Relaxed structures: In0.0625Ga0.9375As/In0.3125Al0.4375Ga0.25As on GaAs(001)

Each layer is strained to the substrate's lattice, and an alloy is one quasirandom cell.

A superlattice of the two layers (Al12As48Ga28In8), relaxed in r2SCAN:
96
Lattice="7.9917 0 0 0 7.9917 0 0 0 34.9032" pbc="T T T"
Ga 4.015 4.013 0.667
Ga 7.975 4.015 0.666
Ga 4.018 7.975 0.681
In 7.977 7.973 0.66
As 1.999 4 2.08
As 5.995 4.019 2.12
As 2.087 0 2.163
As 5.912 7.977 2.205
Ga 2.013 2.016 3.541
Ga 2.014 5.979 3.546
Ga 5.981 2.018 3.554
Ga 5.983 5.979 3.586
As 0.005 2 4.959
As 3.994 2.012 4.98
As 0.012 5.993 4.971
As 3.988 5.981 4.992
Ga 0.004 0.003 6.395
Ga 3.994 0.003 6.396
Ga 0.004 3.994 6.394
Ga 3.994 3.994 6.393
As 2 0.002 7.825
As 5.993 0.001 7.821
As 2.013 3.995 7.803
As 5.981 3.996 7.799
Ga 2.015 2.013 9.23
Ga 5.978 2.013 9.231
Ga 2.015 5.979 9.231
Ga 5.978 5.979 9.231
As 0.003 2.086 10.6
As 0.002 5.906 10.605
As 3.994 1.998 10.686
As 3.995 5.994 10.69
In 0.006 0.003 12.12
Ga 3.992 0.003 12.122
Ga 0.003 3.993 12.109
Ga 3.992 3.993 12.12
As 5.998 3.987 13.539
As 2.089 0 13.642
As 5.903 0.009 13.621
As 1.994 3.993 13.558
Ga 2.011 2.011 15.023
Ga 5.978 2.013 15.009
Ga 2.011 5.977 15.016
Ga 5.978 5.979 14.972
As 7.984 1.993 16.433
As 4.02 5.972 16.423
As 7.966 5.993 16.401
As 4.001 2.017 16.456
Al 7.961 4.007 17.837
Al 4.02 7.975 17.828
Al 4.021 4.009 17.862
Ga 7.963 7.974 17.86
As 1.991 4.078 19.192
As 2.016 7.911 19.215
As 5.965 0.002 19.33
As 5.995 3.992 19.311
Ga 2.01 5.981 20.7
Al 5.973 5.98 20.749
In 2.017 2.011 20.75
Al 5.97 2.011 20.765
As 0.018 5.991 22.093
As 7.896 1.994 22.222
As 3.968 5.896 22.185
As 4.086 2.099 22.317
In 0.016 4.033 23.797
Al 3.978 4.035 23.793
In 0.022 7.948 23.791
In 3.981 7.955 23.786
As 5.891 4.113 25.288
As 2.091 3.996 25.38
As 5.998 7.888 25.383
As 2.001 0.004 25.468
In 5.98 2.025 26.835
Ga 2.01 5.98 26.849
Al 5.98 5.977 26.83
Ga 2.009 2.014 26.86
As 4.015 5.997 28.274
As 7.974 5.963 28.255
As 0.086 2.014 28.372
As 3.905 1.993 28.392
Al 3.994 4.031 29.723
Ga 0.003 7.948 29.723
Al 3.997 7.954 29.747
Al 0.001 4.026 29.758
As 2.017 4.111 31.12
As 1.997 7.879 31.142
As 5.972 3.996 31.167
As 5.996 7.989 31.19
In 2.021 2.011 32.629
Al 5.976 2.013 32.619
Al 5.979 5.977 32.616
Ga 2.015 5.979 32.663
As 7.98 5.899 34.018
As 7.893 2.095 34.094
As 4.011 5.999 34.107
As 4.098 1.991 34.185
